Relaxed structures: amorphous SiO2/HfO2 with an oxide layer of 75% Na and 25% Be

Each slab has the added oxide between SiO2 below and HfO2 above. Learned potentials melted, quenched and relaxed it. DFT then relaxed only its middle, for up to 12 steps.

A slab (Be2Hf24Na6O101Si24), relaxed in r2SCAN:
157
Lattice="10.5 0 0 0 10.5 0 0 0 28" pbc="T T F"
O 6.726 3.791 5.128
O 4.233 2.712 5.198
O 1.91 1.123 5.588
O 9.252 4.657 5.624
Si 5.255 3.833 5.813
O 4.84 5.424 5.792
O 0.233 6.815 5.941
O 0.331 9.541 5.963
Si 3.357 1.663 6.114
Si 7.985 3.82 6.156
O 4.16 0.255 6.342
O 8.543 8.26 6.417
O 8.288 2.269 6.475
Si 10.364 5.351 6.58
Si 10.164 8.204 6.576
Si 1.011 0.326 6.689
O 1.026 4.237 6.723
O 6.202 9.382 6.816
O 4.175 7.852 6.948
Si 4.406 6.244 7.158
Si 4.647 9.438 7.195
O 10.489 1.35 7.394
O 2.946 2.609 7.395
O 5.408 3.419 7.41
O 7.623 4.59 7.546
O 3.037 5.492 7.548
Si 7.622 9.087 7.47
Si 8.918 1.454 7.713
Si 2.288 4.052 7.724
O 8.337 10.475 7.806
O 1.908 10.267 7.913
O 9.9 5.67 8.112
O 10.433 8.205 8.19
Si 6.268 4.406 8.399
O 5.475 5.844 8.366
O 4.267 9.809 8.736
O 7.386 8.302 8.855
O 8.599 2.178 9.11
Si 10.288 6.881 9.118
Si 2.758 10.091 9.246
O 1.876 3.894 9.269
O 1.149 6.39 9.829
O 6.598 3.833 9.858
O 9.148 7.1 10.238
O 2.602 0.864 10.288
Si 7.571 2.513 10.334
Na 4.425 2.226 10.366
Si 7.942 8.176 10.397
O 2.209 9.04 10.353
Si 1.548 4.952 10.454
O 6.497 1.479 10.819
O 8.447 9.561 11.109
O 0.329 4.381 11.333
O 2.927 5.005 11.308
O 6.797 7.624 11.391
Si 1.935 10.282 11.437
O 8.539 3.053 11.544
O 0.347 10.458 11.63
O 4.434 7.023 12.157
Si 9.593 9.667 12.316
Si 9.876 3.563 12.352
Si 3.135 6.125 12.513
O 1.848 7.021 12.525
Na 6.738 0.257 12.615
Si 5.885 7.452 12.714
O 9.899 8.192 12.776
O 2.761 10.404 12.752
Na 7.125 4.296 12.915
O 0.256 2.427 13.085
Be 0.5 7.222 13.127
O 9.278 4.508 13.51
O 9.078 0.121 13.562
O 5.779 8.851 13.603
O 6.422 6.273 13.685
O 3.455 5.175 13.822
Na 2.256 3.296 14.033
Be 2.447 10.311 14.249
O 0.341 6.584 14.518
Hf 0.1 1.129 14.642
O 5.887 3.612 14.732
O 0.966 9.664 14.681
O 6.495 1.015 14.753
O 2.085 1.282 15.021
Hf 5.047 5.528 15.01
Si 4.925 8.885 15.059
O 3.756 9.994 15.099
O 4.36 7.411 15.237
Hf 9.942 4.958 15.399
Si 5.993 2.29 15.626
Hf 0.215 8.159 15.836
O 0.211 3.151 15.868
Hf 7.689 0.008 16.121
O 8.928 8.847 16.273
O 5.973 9.266 16.278
O 9.514 0.966 16.357
O 8.343 4.991 16.426
O 4.605 2.106 16.512
Hf 3.129 0.812 16.75
O 7.051 2.091 16.903
O 5.014 5.299 16.906
O 10.466 6.304 16.947
O 0.757 9.106 17.493
O 3.733 9.729 17.745
O 1.827 1.88 17.836
Hf 10.422 2.266 17.844
O 7.535 10.096 18.093
Hf 8.937 5.729 18.245
O 7.327 6.975 18.162
Hf 9.476 9.331 18.409
Hf 5.571 9.383 18.451
Hf 5.813 5.842 18.61
Hf 6.087 2.653 18.705
O 7.273 4.306 18.79
O 10.073 3.973 18.852
Na 2.295 8.502 18.997
O 9.919 0.696 19.068
O 5.218 0.786 19.103
O 4.686 3.972 19.136
O 4.794 7.601 19.115
Na 2.319 3.735 19.194
O 9.71 7.538 19.175
O 0.881 2.368 20.76
O 6.131 2.371 20.76
O 0.878 5.858 20.762
O 6.13 5.861 20.762
O 0.877 9.359 20.758
O 6.126 9.364 20.756
O 8.85 9.362 20.948
O 3.603 2.361 20.96
O 8.852 2.362 20.954
O 3.601 5.859 20.961
O 8.851 5.861 20.958
O 3.598 9.357 20.954
Hf 4.712 0.609 21.242
Hf 9.964 0.612 21.24
Hf 4.718 4.111 21.248
Hf 9.967 4.112 21.244
Hf 4.713 7.609 21.244
Hf 9.963 7.611 21.241
Hf 2.128 2.358 22.348
Hf 7.379 2.36 22.344
Hf 2.127 5.856 22.349
Hf 7.379 5.861 22.347
Hf 2.126 9.355 22.345
Hf 7.378 9.361 22.34
O 0.83 0.612 22.714
O 6.081 0.615 22.713
O 0.834 4.111 22.722
O 6.085 4.114 22.723
O 0.83 7.608 22.717
O 6.082 7.615 22.715
O 3.271 0.603 22.767
O 8.523 0.609 22.765
O 3.276 4.107 22.774
O 8.526 4.109 22.768
O 3.272 7.608 22.772
O 8.523 7.614 22.766

A slab (Be2Hf24Na6O101Si24), relaxed in r2SCAN:
157
Lattice="10.5 0 0 0 10.5 0 0 0 29" pbc="T T F"
O 2.177 1.953 5.462
O 4.917 3.121 5.724
O 10.025 1.533 5.88
O 7.594 2.522 5.976
O 1.139 9.95 5.982
O 7.888 10.375 6.109
Si 1.027 1.058 6.24
Si 3.613 2.255 6.235
O 4.228 0.771 6.409
Si 8.544 1.323 6.524
O 7.317 7.693 6.506
Si 6.32 3.353 6.561
O 6.665 4.953 6.568
O 0.892 7.412 6.72
O 9.104 5.886 6.841
O 3.289 8.769 6.86
Si 1.653 8.799 7.029
O 0.946 4.78 7.063
Si 7.544 6.204 7.148
Si 7.343 9.203 7.109
Si 0.102 6.146 7.37
Si 4.272 9.977 7.378
O 3.107 3.1 7.535
O 5.803 9.532 7.501
O 1.308 1.248 7.845
Na 4.8 6.81 7.863
O 6.145 2.661 8.039
Si 2.081 4.221 8.07
O 8.712 1.345 8.169
O 3.034 5.487 8.426
O 8.376 9.32 8.389
O 1.35 9.315 8.57
O 7.179 6.339 8.727
O 3.615 0.023 8.763
O 10.498 6.438 8.95
Si 2.012 0.276 8.957
Si 8.544 0.18 9.293
Na 9.822 3.099 9.309
O 1.505 3.597 9.433
O 5.564 4.668 9.402
Si 5.419 3.058 9.547
O 3.931 2.552 9.923
O 8.293 4.558 10.047
Si 6.947 5.347 9.966
Si 3.143 6.024 10.082
O 4.296 7.25 10.118
O 9.796 10.257 10.237
O 7.377 0.6 10.294
O 1.86 1.104 10.306
Si 2.401 2.681 10.55
Si 0.185 6.373 10.586
O 1.793 6.766 10.594
O 6.325 2.738 10.821
O 3.512 4.862 11.063
O 9.84 7.638 11.08
O 6.514 6.298 11.197
O 9.023 2.508 11.287
Si 7.565 1.847 11.394
Be 8.895 4.179 11.511
O 10.377 5.061 11.494
Si 5.276 7.348 11.475
Si 9.875 9.203 11.554
O 5.906 8.787 11.851
O 1.812 2.975 11.972
O 8.455 9.379 12.335
O 0.639 9.521 12.424
Be 3.69 5.214 12.644
Na 0.38 1.251 12.688
O 7.937 4.537 12.671
O 4.565 6.688 12.75
Na 2.055 7.829 12.709
O 7.258 1.455 12.9
Si 7.103 8.841 13.039
O 4.768 4.174 13.347
O 2.349 5.577 13.352
Hf 0.965 4.188 13.549
Hf 6.471 5.399 13.477
O 7.219 7.353 13.618
O 9.966 2.845 14.257
O 6.775 9.865 14.261
Si 6.952 0.989 14.418
O 2.129 2.882 14.504
Hf 4.043 2.938 14.814
O 5.59 1.649 14.91
Na 8.946 6.716 14.884
O 0.289 5.383 15.077
O 6.965 5.131 15.322
Na 3.017 6.43 15.335
O 8.179 1.343 15.475
Si 9.449 2.393 15.701
O 3.932 4.489 15.938
O 0.261 1.56 16.45
O 3.204 1.587 16.564
O 9.072 3.636 16.737
Si 1.735 2.15 17.026
Hf 0.295 5.261 17.046
O 8.952 6.343 17.146
Hf 7.299 4.889 17.228
O 1.732 6.659 17.174
O 1.692 3.749 17.318
O 5.431 6.182 17.423
O 5.396 9.311 17.659
O 8.87 9.288 17.69
Hf 4.165 4.515 17.846
O 1.86 9.513 17.795
O 5.887 3.643 17.86
Hf 3.74 10.449 18.26
Hf 7.156 10.332 18.402
Hf 0.018 10.368 18.366
O 1.706 1.458 18.521
O 5.439 1.144 18.564
O 8.839 1.191 18.574
Hf 8.899 7.416 18.897
Hf 5.367 7.518 18.904
Hf 1.872 7.591 18.922
O 7.347 5.818 19.125
O 0.121 5.863 19.11
O 3.581 5.945 19.177
O 0.097 8.519 19.346
O 7.14 8.478 19.33
O 3.655 8.568 19.274
O 3.678 3.304 19.756
O 0.156 3.199 20.062
O 7.197 3.16 20.112
O 3.555 0.703 20.223
O 0.182 0.635 20.276
O 7.13 0.613 20.289
Hf 5.463 2.181 20.361
Hf 8.927 2.185 20.452
Hf 1.894 2.251 20.481
O 1.895 6.672 20.877
O 5.397 6.671 20.871
O 8.909 6.668 20.876
Hf 0.167 5.135 21.075
Hf 3.666 5.138 21.074
Hf 7.171 5.136 21.073
O 5.405 9.244 21.542
O 1.915 4.149 21.572
O 8.915 4.145 21.581
O 5.417 4.152 21.571
O 1.9 9.243 21.553
O 8.9 9.239 21.556
Hf 0.145 10.341 22.101
Hf 3.647 10.344 22.09
Hf 7.148 10.343 22.102
O 1.905 1.179 22.256
O 5.404 1.179 22.258
O 8.906 1.175 22.274
Hf 1.902 7.575 22.682
Hf 5.403 7.58 22.677
Hf 8.906 7.571 22.684
O 0.157 6.32 22.82
O 3.656 6.324 22.814
O 7.156 6.326 22.811
O 0.152 8.761 23.402
O 3.658 8.766 23.394
O 7.146 8.764 23.402

A slab (Be2Hf24Na6O101Si24), relaxed in r2SCAN:
157
Lattice="10.5 0 0 0 10.5 0 0 0 28" pbc="T T F"
O 7.251 0.693 5.424
O 4.544 0.043 5.508
O 0.292 7.362 5.455
O 9.718 9.804 5.54
O 3.735 7.748 5.649
O 1.915 9.595 5.58
O 5.562 2.706 5.898
O 0.119 4.393 5.872
Si 0.486 8.895 6.024
Si 3.477 9.357 6.03
Si 5.759 1.071 6.061
Si 8.717 0.44 6.156
O 9.642 1.796 6.154
O 4.323 5.068 6.154
Si 0.344 5.976 6.351
Si 3.5 6.407 6.611
Si 5.507 4.121 6.77
O 1.92 6.02 6.829
Si 10.071 3.192 6.867
O 6.832 5.11 6.901
O 9.479 6.137 7.281
O 8.721 3.647 7.631
O 8.28 10.356 7.627
O 5.866 0.78 7.657
O 0.529 8.757 7.659
O 3.595 9.379 7.658
Si 8.234 5.179 7.768
O 4.152 6.838 8.038
O 6.113 8.684 8.044
O 0.654 3.058 8.083
O 5.189 3.599 8.278
Si 6.819 10.139 8.311
Si 4.563 8.34 8.462
O 0.574 0.648 8.655
O 2.974 2.061 8.821
Si 1.383 2.003 9.038
Si 0.458 9.596 9.031
O 8.023 5.503 9.336
Si 4.146 3.092 9.441
O 3.264 4.482 9.696
O 1.271 6.458 9.809
O 6.62 0.007 9.869
O 9.61 9.28 9.929
O 1.656 9.075 10.049
O 4.66 8.648 10.051
Si 2.402 5.484 10.537
O 1.001 2.315 10.586
Na 7.053 2.13 10.729
O 4.85 2.483 10.689
Si 8.507 5.309 10.863
Si 1.7 7.677 10.856
Si 5.862 9.392 10.899
O 9.461 3.969 11.041
O 7.268 8.534 11.045
Si 8.611 9.468 11.209
O 3.083 6.824 11.257
O 9.366 6.546 11.414
Si 0.438 3.474 11.532
O 1.511 4.684 11.641
O 8.548 0.503 11.71
O 7.177 5.176 11.732
O 0.921 7.718 12.292
O 5.374 9.93 12.268
Na 4.349 1.405 12.655
Si 9.883 7.402 12.682
O 9.122 8.828 12.668
Be 9.401 0.607 13.021
O 0.45 3.015 13.078
O 4.946 4.619 13.065
Si 6.472 4.87 13.174
O 0.382 0.476 13.318
Na 4.13 6.783 13.314
O 7.435 3.597 13.669
Si 0.958 1.767 14.045
Na 6.868 9.836 13.969
Na 0.737 5.066 14.058
O 9.496 6.644 14.075
O 6.707 6.175 14.211
O 8.686 1.191 14.282
O 2.547 1.655 14.37
Si 7.453 2.245 14.524
Na 3.661 3.824 14.544
O 6.073 1.448 14.558
O 2.595 5.992 14.593
Be 8.026 6.833 14.624
O 0.388 2.272 15.515
O 7.928 7.629 15.966
O 7.751 2.499 16.14
O 4.429 7.566 16.215
O 0.817 7.602 16.336
O 4.334 10.329 16.32
Hf 2.668 1.054 16.44
O 4.316 2.353 16.398
O 4.476 5.035 16.366
O 0.685 5.054 16.35
O 7.913 5.187 16.429
Hf 2.622 6.396 16.407
O 0.824 10.445 16.391
O 7.767 10.41 16.36
Hf 9.542 1.072 16.492
Hf 6.069 6.347 16.565
Hf 5.949 1.149 16.668
Hf 9.671 6.444 16.714
O 2.328 2.596 17.66
Hf 4.339 8.933 17.813
Hf 0.901 9.007 17.834
Hf 7.838 9.03 17.844
O 9.606 2.588 17.877
Hf 4.31 3.745 17.869
Hf 0.798 3.802 17.884
Hf 7.834 3.793 17.865
O 6.192 7.812 17.986
O 2.626 7.902 18.037
O 6.14 2.61 18.098
O 9.534 7.876 18.11
O 2.584 5.08 18.251
O 6.086 5.125 18.293
O 6.068 10.35 18.312
O 2.614 10.41 18.261
O 9.541 10.41 18.26
O 9.591 5.145 18.358
O 0.835 3.998 19.968
O 4.335 3.996 19.966
O 7.832 3.998 19.969
O 0.836 9.248 19.965
O 4.333 9.245 19.967
O 7.832 9.248 19.964
O 0.835 1.275 20.161
O 4.334 1.272 20.162
O 7.833 1.274 20.16
O 0.833 6.523 20.16
O 4.334 6.52 20.161
O 7.833 6.522 20.16
Hf 9.584 0.16 20.448
Hf 2.583 5.407 20.45
Hf 2.583 0.157 20.452
Hf 6.083 0.157 20.451
Hf 6.083 5.407 20.452
Hf 9.583 5.408 20.452
Hf 0.835 7.993 21.548
Hf 7.834 7.993 21.548
Hf 0.835 2.743 21.552
Hf 4.335 2.742 21.55
Hf 7.834 2.743 21.552
Hf 4.334 7.991 21.55
O 2.585 4.034 21.923
O 6.081 4.034 21.924
O 9.584 4.036 21.925
O 2.583 9.284 21.924
O 6.084 9.284 21.923
O 9.583 9.286 21.918
O 2.584 1.593 21.979
O 6.085 1.593 21.978
O 9.584 1.595 21.976
O 2.583 6.843 21.975
O 6.084 6.843 21.977
O 9.584 6.846 21.976

A slab (Be2Hf24Na6O101Si24), relaxed in r2SCAN:
157
Lattice="10.5 0 0 0 10.5 0 0 0 28" pbc="T T F"
O 6.674 5.241 5.347
O 9.338 4.465 5.488
O 5.724 2.921 5.591
O 8.583 6.984 5.577
O 5.652 0.36 5.721
O 3.814 4.537 5.802
O 0.122 8.522 5.819
O 7.84 9.416 5.815
O 0.932 2.723 5.864
Si 5.435 4.437 6.046
Si 8.158 5.497 5.977
O 5.369 8.294 5.967
O 1.144 0.239 6.062
O 3.397 1.702 6.154
O 3.029 6.829 6.183
Si 9.041 8.372 6.233
Si 5.002 1.686 6.337
Si 0.051 3.935 6.442
Si 6.322 9.556 6.381
Si 1.845 1.586 6.564
O 1.177 5.092 6.664
O 2.973 9.179 6.708
Si 1.333 9.261 6.665
Si 2.759 5.348 6.765
Si 4.019 7.942 6.799
O 5.596 4.886 7.608
O 8.157 5.403 7.604
O 9.838 3.473 7.836
O 5.412 1.902 7.883
O 8.956 8.503 7.855
O 6.14 9.698 7.999
O 1.737 1.59 8.184
O 4.577 7.365 8.236
O 0.969 8.95 8.222
O 3.217 5.222 8.348
Si 8.679 4.283 8.655
Si 4.744 5.787 8.661
O 9.903 0.354 8.917
Si 9.995 9.21 8.867
O 7.448 3.324 9.113
Si 6.255 2.235 9.229
Na 7.844 7.04 9.3
Si 0.863 1.074 9.48
Si 6.359 9.902 9.645
O 7.026 0.923 9.759
O 9.121 5.181 9.899
O 5.122 5.477 10.18
O 9.791 8.336 10.167
O 5.161 2.82 10.257
O 7.184 8.751 10.263
O 0.765 2.445 10.367
O 1.482 10.407 10.458
O 5.002 10.191 10.554
O 3.01 4.039 11.081
Si 4.654 4.128 11.053
Si 1.501 3.488 11.427
Si 9.358 5.116 11.531
O 0.42 4.697 11.624
Si 9.678 8.155 11.757
O 3.279 8.917 11.911
Si 1.782 9.6 11.886
O 9.177 6.649 12.05
Si 4.642 9.849 12.101
O 8.239 4.171 12.187
O 0.716 8.382 12.196
Na 8.576 1.655 12.449
O 5.402 4.238 12.469
O 8.754 9.271 12.508
O 1.603 2.78 12.835
O 5.929 9.085 12.87
Be 6.895 4.462 13.011
O 1.561 0.092 13.098
O 4.205 0.469 13.176
Si 7.435 9.383 13.526
Be 2.814 0.089 14.065
Na 4.148 3.137 14.148
O 7.546 0.369 14.193
Na 4.392 7.39 14.392
Na 10.411 9.79 14.411
O 7.033 4.799 14.473
O 7.714 8.126 14.534
O 9.789 1.844 14.622
Hf 1.117 2.728 14.714
O 2.591 1.421 15.019
O 2.038 4.454 15.029
O 2.799 9.177 14.963
Na 5.455 0.287 15.077
Hf 8.494 1.567 16.096
Si 7.297 7.885 16.11
O 6.091 6.744 16.187
Hf 7.477 4.833 16.336
O 9.373 10.263 16.344
O 9.23 3.638 16.394
O 6.793 2.777 16.45
O 4.062 3.165 16.63
O 3.4 6.677 16.597
O 8.538 6.817 16.625
O 6.821 9.373 16.556
Hf 2.67 8.661 16.835
O 4.211 10.273 16.833
Hf 2.642 4.787 16.903
Hf 2.927 1.371 17.044
O 1.375 2.784 17.038
O 0.754 8.108 17.329
O 1.652 10.433 17.601
O 0.904 5.242 17.823
O 6.259 4.843 17.986
Hf 10.244 10.018 18.038
Hf 5.525 2.897 18.104
Hf 10.271 3.473 18.128
Hf 5.08 6.603 18.123
Hf 9.973 6.76 18.14
O 9.436 1.551 18.201
Hf 5.651 9.838 18.243
O 6.496 1.143 18.34
O 3.741 4.982 18.644
O 6.375 8.02 18.594
O 3.837 8.402 18.569
O 3.874 1.647 18.727
O 8.988 4.976 18.654
O 9.114 8.491 18.716
O 4.999 3.187 20.27
O 10.25 3.201 20.276
O 5.006 6.682 20.278
O 10.258 6.706 20.287
O 5.005 10.184 20.275
O 10.256 10.192 20.279
O 2.469 3.19 20.463
O 7.722 3.196 20.47
O 2.476 6.693 20.474
O 7.728 6.695 20.482
O 2.475 10.19 20.471
O 7.725 10.191 20.475
Hf 3.586 1.441 20.752
Hf 8.835 1.445 20.756
Hf 3.589 4.939 20.753
Hf 8.84 4.945 20.766
Hf 3.591 8.441 20.758
Hf 8.844 8.445 20.77
Hf 1.002 3.194 21.859
Hf 6.247 3.189 21.858
Hf 1.007 6.695 21.869
Hf 6.253 6.688 21.866
Hf 1.002 10.194 21.864
Hf 6.251 10.188 21.863
O 4.95 1.44 22.229
O 10.201 1.452 22.23
O 4.954 4.933 22.232
O 10.209 4.949 22.239
O 4.956 8.437 22.236
O 2.145 1.444 22.282
O 7.392 1.442 22.281
O 2.151 4.939 22.281
O 7.397 4.938 22.291
O 2.151 8.445 22.287
O 7.397 8.442 22.292
O 10.207 8.453 22.25

A slab (Be2Hf24Na6O101Si24), relaxed in r2SCAN:
157
Lattice="10.5 0 0 0 10.5 0 0 0 28" pbc="T T F"
O 9.456 5.36 5.286
O 6.75 5.894 5.308
O 4.896 7.964 5.282
O 4.37 0.25 5.582
O 0.571 7.324 5.582
O 1.628 4.806 5.668
O 4.18 5.397 5.74
O 2.514 9.02 5.684
Si 5.356 6.507 5.901
O 6.089 2.103 6.049
O 3.513 2.834 6.027
Si 0.357 5.767 6.021
Si 4.083 9.208 6.006
O 0.042 10.028 6.036
Si 8.049 5.33 6.113
Si 1.043 8.726 6.243
Si 3.06 4.377 6.341
Si 4.574 1.642 6.4
O 7.927 3.803 6.621
O 8.487 1.21 6.818
Si 7.349 2.369 7.03
Si 9.803 0.37 7.24
O 8.207 6.273 7.433
O 5.62 6.753 7.484
O 0.142 5.611 7.642
O 4.476 9.098 7.587
O 1.114 8.47 7.835
O 0.369 1.413 7.945
O 4.504 1.344 8.005
O 2.906 4.525 7.964
Si 4.758 7.742 8.421
O 9.441 9.755 8.369
Si 9.351 6.058 8.547
O 6.78 2.412 8.566
O 3.315 7.041 8.587
Si 0.017 8.71 8.993
Si 5.605 1.466 9.177
Si 2.756 5.609 9.213
O 6.264 0.034 9.446
Si 1.035 0.892 9.376
O 9.691 7.416 9.402
O 8.83 4.998 9.69
Na 6.244 5.186 9.68
O 5.75 8.001 9.683
O 0.819 9.865 9.918
O 1.408 5.622 9.976
O 1.988 1.751 10.196
O 3.988 5.206 10.274
O 5.148 2.156 10.577
Si 6.097 9.361 10.551
O 7.496 3.119 10.829
Si 8.723 4.149 11.107
Na 1.729 3.783 11.239
O 7.496 9.264 11.385
O 4.759 9.698 11.414
O 10.018 3.239 11.451
Si 6.335 2.385 11.696
Si 4.049 5.795 11.826
O 3.925 7.389 11.834
O 9.359 0.728 12.009
Na 2.629 0.449 12.133
O 5.663 5.649 12.079
O 6.763 0.993 12.311
O 8.13 5.034 12.329
Si 7.986 10.421 12.482
Si 10.005 2.091 12.708
Si 4.333 8.697 12.693
O 2.999 5.094 12.77
O 6.009 3.325 12.948
O 1.084 1.843 13.079
Si 6.655 4.851 13.073
O 3.033 9.12 13.509
O 5.512 8.928 13.767
O 9.125 2.689 13.884
Be 2.006 4.608 13.884
O 8.104 10.054 14.005
O 0.534 4.92 14.127
Na 10.252 7.044 14.42
O 8.009 7.351 14.451
Si 1.901 1.966 14.618
O 2.609 3.398 14.593
O 6.617 5.133 14.619
O 3.025 0.859 14.718
Na 7.293 1.625 15.06
Be 7.772 6.03 15.144
Hf 4.09 9.725 15.319
Hf 7.161 8.817 15.438
Hf 10.059 3.841 15.524
Na 4.557 4.128 15.532
O 0.622 1.862 15.61
O 5.617 0.306 15.942
O 8.773 5.318 16.11
O 5.3 8.071 16.067
O 8.769 2.403 16.622
O 8.422 10.105 16.725
O 1.239 10.005 16.776
O 0.957 4.16 16.871
O 7.912 7.676 16.995
Hf 10.11 0.617 17.063
O 3.724 9.596 17.322
O 4.757 2.652 17.387
O 4.523 5.813 17.491
Hf 4.972 0.723 18.014
Hf 4.87 7.791 18.019
Hf 8.225 5.934 18.117
O 6.892 4.325 18.296
O 6.211 9.465 18.412
Hf 8.189 2.845 18.451
Hf 4.74 4.247 18.584
Hf 8.285 8.947 18.572
Hf 1.923 9.656 18.603
Hf 0.963 3.816 18.749
O 9.515 4.433 18.688
O 10.135 9.817 18.67
O 10.204 1.961 18.788
O 3.001 0.913 18.884
O 6.643 1.624 18.928
O 9.56 7.19 18.915
O 2.971 7.86 18.917
O 6.579 6.949 18.963
O 2.876 3.94 19.094
O 1.229 0.214 20.521
O 4.739 0.214 20.522
O 8.23 0.212 20.525
O 1.229 5.464 20.521
O 4.736 5.465 20.523
O 8.23 5.461 20.524
O 1.229 2.737 20.713
O 4.731 2.739 20.715
O 8.229 2.737 20.721
O 1.231 7.989 20.713
O 4.734 7.989 20.716
O 8.232 7.988 20.719
Hf 2.981 1.625 21.005
Hf 6.48 1.621 21.01
Hf 9.979 1.622 21.007
Hf 2.982 6.875 21.005
Hf 6.482 6.872 21.008
Hf 9.98 6.873 21.006
Hf 1.23 4.209 22.103
Hf 4.731 4.208 22.105
Hf 8.23 4.208 22.108
Hf 1.233 9.459 22.103
Hf 4.735 9.459 22.105
Hf 8.233 9.457 22.108
O 6.481 0.248 22.483
O 2.982 0.251 22.473
O 9.981 0.25 22.48
O 2.979 3.061 22.529
O 6.478 3.058 22.535
O 9.981 3.06 22.532
O 2.98 5.501 22.474
O 6.48 5.499 22.482
O 9.979 5.5 22.479
O 2.982 8.311 22.53
O 6.482 8.307 22.534
O 9.984 8.31 22.531

A slab (Be2Hf24Na6O101Si24), relaxed in r2SCAN:
157
Lattice="10.5 0 0 0 10.5 0 0 0 28" pbc="T T F"
O 3.771 7.743 5.231
O 9.585 5.311 5.335
O 9.933 0.17 5.51
O 9.465 2.635 5.458
O 1.26 6.575 5.508
O 5.697 9.625 5.512
O 1.648 9.165 5.609
O 7.476 1.032 5.872
Si 2.315 7.725 5.928
O 9.752 8.157 5.888
O 6.062 6.858 6.003
Si 5.131 8.196 6.018
Si 10.224 6.617 6.073
Si 9.016 1.282 6.226
O 4.958 1.707 6.209
Si 0.182 9.459 6.225
Si 6.038 0.501 6.335
Si 9.757 3.975 6.263
O 5.662 4.224 6.577
O 0.708 3.971 6.98
Si 4.71 3.021 7.147
O 3.136 3.356 7.175
Si 5.891 5.716 7.177
O 8.655 4.036 7.452
O 2.402 7.455 7.538
O 9.818 6.382 7.644
O 4.741 8.423 7.589
O 9.345 1.273 7.846
O 0.458 9.829 7.801
O 6.136 0.165 7.895
Si 1.774 3.389 8.045
O 4.539 5.926 8.068
O 7.151 5.95 8.166
Si 8.667 5.42 8.286
Si 3.788 7.325 8.345
O 1.317 1.88 8.476
Si 0.189 0.711 8.635
O 5.104 2.772 8.691
Si 5.986 1.339 9.171
O 1.932 4.307 9.354
O 8.911 7.773 9.747
Na 6.808 8.127 9.66
O 8.807 4.956 9.834
O 7.331 1.659 9.858
O 3.552 7.489 9.905
O 0.036 0.436 10.201
O 4.801 0.83 10.262
Na 5.001 4.784 10.303
Na 9.178 2.706 10.601
O 0.937 7.297 10.677
Si 2.049 4.099 10.993
Si 9.846 7.62 10.987
O 3.278 2.968 11.138
O 6.638 6.178 11.148
Si 2.475 7.162 11.131
Si 8.095 5.532 11.211
Si 4.354 1.81 11.472
O 2.755 5.559 11.467
O 0.764 3.608 11.721
Si 10.459 10.438 11.742
O 9.868 8.969 11.932
O 5.619 2.685 11.986
O 9.224 6.432 11.973
O 7.905 4.115 12.075
O 2.89 8.273 12.224
O 9.456 1.04 12.427
O 1.362 0.009 12.54
Be 2.687 9.749 12.465
O 3.809 0.759 12.661
Si 6.767 3.34 12.904
Na 6.379 6.597 13.423
Na 0.89 2.382 13.562
Si 8.608 1.006 13.822
O 7.532 2.214 13.793
O 7.882 10.06 13.942
O 6.055 4.237 14.053
Si 3.916 0.787 14.36
O 3.862 9.7 14.632
O 5.249 1.496 14.863
Na 0.686 9.778 14.948
O 9.644 1.327 15.002
O 2.609 1.495 15.013
O 8.996 7.979 15.248
O 6.279 8.367 15.217
Si 7.791 9.08 15.254
Be 4.814 8.879 15.473
Hf 5.977 3.14 15.775
O 8.056 10.132 16.493
O 6.631 4.979 16.636
O 7.649 2.651 16.826
O 4.16 3.094 16.793
O 0.788 5.865 16.844
O 0.709 0.561 16.949
O 0.589 3.059 16.873
O 0.876 8.387 16.862
O 4.251 8.366 16.861
Hf 2.31 1.926 17.023
O 4.05 5.831 16.959
Hf 9.642 7.17 17.041
Hf 9.432 1.615 17.083
Hf 5.856 6.798 17.369
Hf 2.419 6.942 17.416
O 7.667 7.69 17.418
O 9.192 5.449 18.14
O 5.978 0.145 18.23
O 2.767 0.34 18.211
Hf 7.522 4.148 18.398
Hf 0.533 4.422 18.373
Hf 7.629 9.515 18.424
Hf 0.735 9.69 18.434
Hf 4.173 4.326 18.474
Hf 4.342 9.656 18.521
O 9.331 0.257 18.612
O 2.403 3.018 18.815
O 9.377 2.994 18.837
O 2.335 5.532 18.806
O 9.672 8.243 18.812
O 5.849 3.058 18.925
O 5.882 5.577 18.907
O 2.437 8.314 18.929
O 5.824 8.206 18.97
O 4.162 4.154 20.55
O 0.656 4.155 20.556
O 7.66 4.155 20.553
O 0.661 9.406 20.566
O 4.163 9.407 20.566
O 7.664 9.409 20.567
O 4.162 6.88 20.749
O 0.66 1.628 20.753
O 4.161 1.627 20.753
O 7.661 1.628 20.76
O 0.662 6.88 20.754
O 7.661 6.883 20.755
Hf 2.411 2.744 21.036
Hf 5.91 2.743 21.038
Hf 9.41 2.746 21.042
Hf 2.412 7.997 21.047
Hf 5.911 7.998 21.046
Hf 9.412 7.998 21.048
Hf 0.661 0.162 22.149
Hf 4.16 0.161 22.15
Hf 0.66 5.409 22.14
Hf 4.161 5.407 22.135
Hf 7.659 5.407 22.138
Hf 7.661 0.16 22.153
O 2.412 4.116 22.506
O 5.91 4.113 22.507
O 9.407 4.115 22.513
O 2.411 9.368 22.52
O 5.912 9.365 22.522
O 9.414 9.367 22.523
O 2.411 1.311 22.571
O 5.907 1.309 22.574
O 9.412 1.31 22.575
O 2.413 6.556 22.568
O 5.909 6.554 22.567
O 9.411 6.556 22.568
